Relaxed structures: Fm-3m CaO(100) on P42/mnm MgF2(100)

6 cells of CaO(100) on 5 of MgF2(100), with [01-3] along [012]; the film is strained by +0.9% and −0.2% in the plane and +0.1% along its normal. The learned potential PET-MAD placed the film on the substrate, for up to three pairs of terminations. DFT then relaxed up to 6 Å on each side of the interface, with the rest of the substrate held and the rest of the film rigid, and the same atoms of each slab alone.

The strained slab of Fm-3m CaO(100) alone (48 Ca and 48 O atoms), relaxed in r2SCAN+rVV10:
96
Lattice="-6.0533 4.5863 0 -3.0267 -9.1727 0 0 0 30.24" pbc="T T F"
Ca -3.71 -7.126 6.784
O -5.98 -6.362 6.805
O -2.954 -4.833 6.805
Ca -5.223 -4.069 6.784
O -7.494 -3.304 6.805
Ca -2.196 -2.54 6.784
O -4.467 -1.775 6.805
Ca -6.736 -1.011 6.784
O -1.44 -0.247 6.805
Ca -3.71 0.518 6.784
O -5.98 1.282 6.805
Ca -5.223 3.575 6.784
O -3.71 -7.126 9.13
Ca -5.98 -6.362 9.139
Ca -2.954 -4.833 9.139
O -5.224 -4.068 9.13
Ca -7.494 -3.304 9.139
O -2.197 -2.539 9.13
Ca -4.467 -1.775 9.139
O -6.737 -1.011 9.13
Ca -1.44 -0.246 9.139
O -3.71 0.518 9.13
Ca -5.98 1.282 9.139
O -5.224 3.576 9.13
Ca -3.71 -7.125 11.523
O -5.98 -6.361 11.523
O -2.954 -4.832 11.523
Ca -5.224 -4.068 11.523
O -7.494 -3.303 11.523
Ca -2.197 -2.539 11.523
O -4.467 -1.774 11.523
Ca -6.737 -1.01 11.523
O -1.44 -0.246 11.523
Ca -3.71 0.519 11.523
O -5.98 1.283 11.523
Ca -5.224 3.576 11.523
O -3.71 -7.125 13.921
Ca -5.98 -6.361 13.921
Ca -2.954 -4.832 13.921
O -5.224 -4.068 13.921
Ca -7.494 -3.303 13.921
O -2.197 -2.539 13.921
Ca -4.467 -1.774 13.921
O -6.737 -1.01 13.921
Ca -1.44 -0.246 13.921
O -3.71 0.519 13.921
Ca -5.98 1.283 13.921
O -5.224 3.576 13.921
Ca -3.71 -7.125 16.32
O -5.98 -6.361 16.32
O -2.954 -4.832 16.32
Ca -5.224 -4.068 16.32
O -7.494 -3.303 16.32
Ca -2.197 -2.539 16.32
O -4.467 -1.774 16.32
Ca -6.737 -1.01 16.32
O -1.44 -0.246 16.32
Ca -3.71 0.519 16.32
O -5.98 1.283 16.32
Ca -5.224 3.576 16.32
O -3.71 -7.125 18.718
Ca -5.98 -6.361 18.718
Ca -2.954 -4.832 18.718
O -5.224 -4.068 18.718
Ca -7.494 -3.303 18.718
O -2.197 -2.539 18.718
Ca -4.467 -1.774 18.718
O -6.737 -1.01 18.718
Ca -1.44 -0.246 18.718
O -3.71 0.519 18.718
Ca -5.98 1.283 18.718
O -5.224 3.576 18.718
Ca -3.709 -7.126 21.105
O -5.981 -6.361 21.096
O -2.954 -4.832 21.096
Ca -5.222 -4.068 21.105
O -7.494 -3.304 21.096
Ca -2.195 -2.539 21.105
O -4.468 -1.775 21.096
Ca -6.735 -1.011 21.105
O -1.441 -0.246 21.096
Ca -3.709 0.518 21.105
O -5.981 1.283 21.096
Ca -5.222 3.576 21.105
O -3.711 -7.128 23.437
O -5.224 -4.07 23.437
O -2.197 -2.542 23.437
O -6.737 -1.013 23.437
O -3.711 0.516 23.437
O -5.224 3.574 23.437
Ca -5.979 -6.363 23.466
Ca -2.952 -4.835 23.466
Ca -7.492 -3.306 23.466
Ca -4.465 -1.777 23.466
Ca -1.439 -0.248 23.466
Ca -5.979 1.28 23.466
